Relaxed surfaces of Sc3Ti2Ge3 (Pnma)

Miller indices refer to the conventional cell with roughly a = 10.3 Å, b = 8.1 Å, c = 7.1 Å. A slab's termination, or an adsorbate's site, needn't be the most stable one. Unless it was free, the lattice is the bulk crystal's, which may come from another functional.

A (011) slab (24 Ge, 24 Sc and 16 Ti atoms, net moment 29.5 μB), relaxed in r2SCAN:
64
Lattice="10.3707 0 0 0 10.8429 0 0 0 25.04" pbc="T T F"
Ge 3.454 1.237 7.597
Ge 1.731 6.658 7.597
Sc 2.952 4.068 7.85
Sc 2.233 9.489 7.85
Sc 0.685 1.909 8.065
Sc 4.5 7.331 8.065
Sc 5.99 2.409 8.384
Sc 9.566 7.83 8.384
Ti 0.133 4.806 8.75
Ge 5.208 4.963 8.835
Ti 5.052 10.228 8.75
Ge 10.348 10.385 8.835
Ge 8.604 2.87 9.347
Ge 6.952 8.291 9.347
Ti 7.931 0.05 9.704
Ti 7.626 5.471 9.704
Ti 2.822 0.694 10.305
Ge 1.766 3.308 10.279
Ti 2.363 6.115 10.305
Ge 3.42 8.729 10.279
Ge 5.417 1.151 10.649
Ge 10.139 6.572 10.649
Ti 10.292 1.374 11.001
Ti 5.264 6.796 11.001
Sc 4.511 3.72 11.09
Sc 0.674 9.141 11.09
Sc 9.693 4.193 11.726
Sc 5.863 9.614 11.726
Sc 7.378 2.286 11.99
Sc 8.178 7.708 11.99
Ge 6.95 5.069 12.274
Ge 8.606 10.49 12.274
Ge 1.765 0.353 12.766
Ge 3.42 5.774 12.766
Sc 2.193 3.135 13.05
Sc 2.992 8.556 13.05
Sc 4.508 1.228 13.314
Sc 0.677 6.65 13.314
Sc 9.696 1.702 13.95
Ti 5.107 4.047 14.039
Sc 5.86 7.123 13.95
Ti 0.078 9.468 14.039
Ge 0.232 4.271 14.391
Ge 4.953 9.692 14.391
Ti 8.007 4.728 14.735
Ti 7.549 10.149 14.735
Ge 6.951 2.114 14.761
Ge 8.605 7.535 14.761
Ti 2.745 5.371 15.336
Ti 2.44 10.793 15.336
Ge 3.418 2.552 15.693
Ge 1.767 7.973 15.693
Ge 0.023 0.458 16.205
Ge 5.162 5.88 16.205
Ti 5.319 0.615 16.29
Ti 10.237 6.037 16.29
Sc 0.805 3.013 16.656
Sc 4.38 8.434 16.656
Sc 5.87 3.512 16.975
Sc 9.686 8.934 16.975
Sc 8.138 1.354 17.19
Sc 7.418 6.775 17.19
Ge 8.64 4.184 17.443
Ge 6.916 9.606 17.443

A (100) slab (12 Ge, 12 Sc and 8 Ti atoms, net moment 11 μB), relaxed in r2SCAN with the first 14 atoms held:
32
Lattice="7.1014 0 0 0 8.1937 0 0 0 24.2344" pbc="T T F"
Sc 2.15 4.493 10.154
Sc 2.15 7.797 10.154
Ge 2.878 2.048 10.714
Ti 6.898 6.145 10.828
Ti 0.203 2.048 10.925
Ge 4.223 6.145 11.039
Sc 4.952 0.396 11.599
Sc 4.952 3.701 11.599
Ge 0.457 4.172 12.635
Ge 0.457 8.119 12.635
Sc 2.48 6.145 13.024
Ti 2.288 2.048 13.318
Ti 5.839 6.145 13.62
Sc 6.031 2.048 13.915
Ge 3.116 4.142 7.655
Ge 3.116 8.149 7.655
Sc 1.075 6.145 7.832
Ti 1.462 2.048 8.33
Sc 4.736 2.048 8.539
Ti 4.615 6.145 8.484
Ge 6.637 0.039 9.067
Ge 6.637 4.058 9.067
Ge 3.966 0.083 14.3
Ge 3.966 4.014 14.3
Sc 1.337 4.521 15.351
Sc 1.337 7.77 15.351
Ti 3.928 6.145 15.804
Ti 3.26 2.048 15.962
Ge 0.627 2.048 16.087
Ge 6.502 6.145 16.439
Sc 5.54 0.404 16.664
Sc 5.54 3.693 16.664

A (021) slab (36 Ge, 36 Sc and 24 Ti atoms, net moment 42.4 μB), relaxed in r2SCAN:
96
Lattice="10.3707 0 0 0 16.3969 0 0 0 26.6162" pbc="T T F"
Sc 2.16 13.468 7.777
Ge 0.071 15.004 8.195
Ge 1.726 10.786 8.262
Ti 5.136 14.405 8.374
Ge 1.747 2.219 8.544
Sc 4.488 11.574 8.503
Sc 9.604 12.316 8.626
Sc 4.438 3.079 8.899
Ge 5.425 0.459 9.119
Ti 7.978 15.319 9.072
Sc 9.676 3.61 9.327
Sc 2.986 8.452 9.296
Ti 2.772 16.256 9.382
Ge 6.977 12.86 9.457
Ti 10.351 0.789 9.736
Ge 7.029 4.451 9.651
Ti 0.14 9.487 9.95
Ge 5.262 9.579 9.942
Ge 3.421 5.699 9.972
Sc 0.702 6.579 10.162
Sc 6.106 6.979 10.227
Ge 3.408 13.632 10.208
Sc 7.31 1.863 10.422
Ti 7.628 10.411 10.63
Sc 0.66 14.339 10.783
Sc 2.215 3.225 11.04
Ti 2.336 11.202 11.003
Ge 8.64 7.889 11.141
Ge 10.124 11.759 11.166
Sc 5.825 15.036 11.211
Ti 5.266 12.076 11.44
Ti 5.132 4.268 11.547
Ge 8.601 15.946 11.523
Ge 1.733 0.417 11.824
Sc 4.466 1.373 11.843
Ge 0.118 4.656 11.783
Ge 1.805 8.567 11.837
Sc 8.158 13.247 12.101
Ti 7.915 5.138 12.176
Sc 9.657 2.052 12.314
Sc 4.544 9.17 12.469
Ti 2.814 6.091 12.675
Ge 5.445 6.562 12.837
Sc 2.977 14.458 12.871
Ge 6.889 2.696 13.049
Sc 9.695 9.88 12.965
Ti 10.328 7.008 13.111
Ge 6.942 10.86 13.192
Ge 3.429 11.689 13.424
Ti 0.043 15.54 13.505
Ge 3.482 3.455 13.567
Sc 7.394 8.09 13.746
Sc 0.676 12.668 13.651
Ge 4.926 15.986 13.779
Ti 7.556 0.06 13.942
Sc 5.827 13.379 14.147
Sc 0.714 4.099 14.302
Ti 2.456 1.013 14.44
Sc 2.213 9.302 14.515
Ge 10.253 1.496 14.833
Sc 5.905 4.778 14.773
Ge 8.637 5.734 14.792
Ge 8.566 13.981 14.779
Ti 5.239 1.883 15.07
Ge 1.77 6.602 15.094
Ti 5.104 10.472 15.176
Sc 4.546 7.512 15.405
Ge 0.247 10.789 15.45
Ge 1.731 14.659 15.475
Sc 8.156 2.926 15.576
Ti 8.035 11.346 15.613
Sc 9.711 8.209 15.833
Ti 2.743 12.138 15.987
Sc 3.06 4.288 16.195
Ge 6.963 8.917 16.409
Sc 4.265 15.569 16.39
Sc 9.668 15.969 16.454
Ge 6.95 0.453 16.644
Ge 5.108 12.969 16.674
Ti 10.23 13.061 16.666
Ti 0.02 5.362 16.88
Ge 3.342 1.7 16.965
Ti 7.599 6.292 17.234
Ge 3.393 9.688 17.159
Sc 0.694 2.542 17.289
Sc 7.385 14.096 17.32
Ge 4.945 5.693 17.497
Ti 2.392 7.229 17.544
Sc 5.932 3.072 17.717
Sc 0.767 10.232 17.99
Ge 8.624 3.932 18.072
Sc 5.883 10.974 18.113
Ti 5.234 8.143 18.242
Ge 10.3 7.544 18.422
Ge 8.644 11.762 18.355
Sc 8.21 9.08 18.839

A (010) slab (24 Ge, 24 Sc and 16 Ti atoms, net moment 26.1 μB), relaxed in r2SCAN with the first 22 atoms held:
64
Lattice="7.1014 0 0 0 10.3707 0 0 0 29.6354" pbc="T T F"
Ge 3.093 3.427 11.868
Ge 0.457 8.612 11.868
Ge 6.644 1.759 12.018
Ge 4.008 6.944 12.018
Sc 5.701 4.463 12.34
Sc 4.952 9.648 12.34
Ge 2.878 0.162 13.992
Sc 4.622 2.147 13.992
Ti 1.263 2.744 13.992
Ti 3.348 5.137 13.992
Ge 0.672 5.348 13.992
Sc 6.031 7.333 13.992
Ti 2.288 7.929 13.992
Ti 0.203 10.323 13.992
Sc 5.701 4.463 15.644
Sc 4.952 9.648 15.644
Ge 6.644 1.759 15.965
Ge 4.008 6.944 15.965
Ge 3.093 3.427 16.115
Ge 0.457 8.612 16.115
Sc 2.15 0.722 16.436
Sc 1.401 5.908 16.436
Sc 5.308 4.21 7.455
Sc 5.344 9.396 7.455
Ge 6.471 1.722 7.935
Ge 4.181 6.907 7.935
Sc 2.004 0.674 8.118
Ge 2.992 3.31 8.144
Sc 1.547 5.859 8.118
Ge 0.559 8.495 8.144
Ge 6.415 4.998 9.771
Ge 4.237 10.183 9.771
Ti 6.904 0.036 9.944
Sc 1.004 2.975 9.926
Ti 3.748 5.222 9.944
Sc 2.547 8.161 9.926
Ti 4.798 2.41 10.037
Ti 5.854 7.596 10.037
Sc 2.191 0.701 11.511
Sc 1.36 5.887 11.511
Ti 4.834 2.425 18.049
Ti 5.818 7.611 18.049
Ti 6.881 0.056 18.092
Sc 1.075 3.03 18.09
Ge 6.426 5.011 18.095
Ti 3.771 5.242 18.092
Sc 2.475 8.216 18.09
Ge 4.227 10.196 18.095
Sc 2.163 0.687 19.787
Sc 1.387 5.872 19.787
Ge 3.186 3.403 19.964
Ge 0.365 8.588 19.964
Ge 6.601 1.801 20.154
Ge 4.051 6.987 20.154
Sc 5.801 4.505 20.609
Sc 4.851 9.69 20.609
Ti 1.383 2.827 21.819
Ti 2.168 8.012 21.819
Ti 3.318 5.177 21.948
Ti 0.233 10.362 21.948
Sc 4.586 2.138 22.121
Sc 6.066 7.323 22.121
Ge 2.761 0.225 22.445
Ge 0.79 5.41 22.445
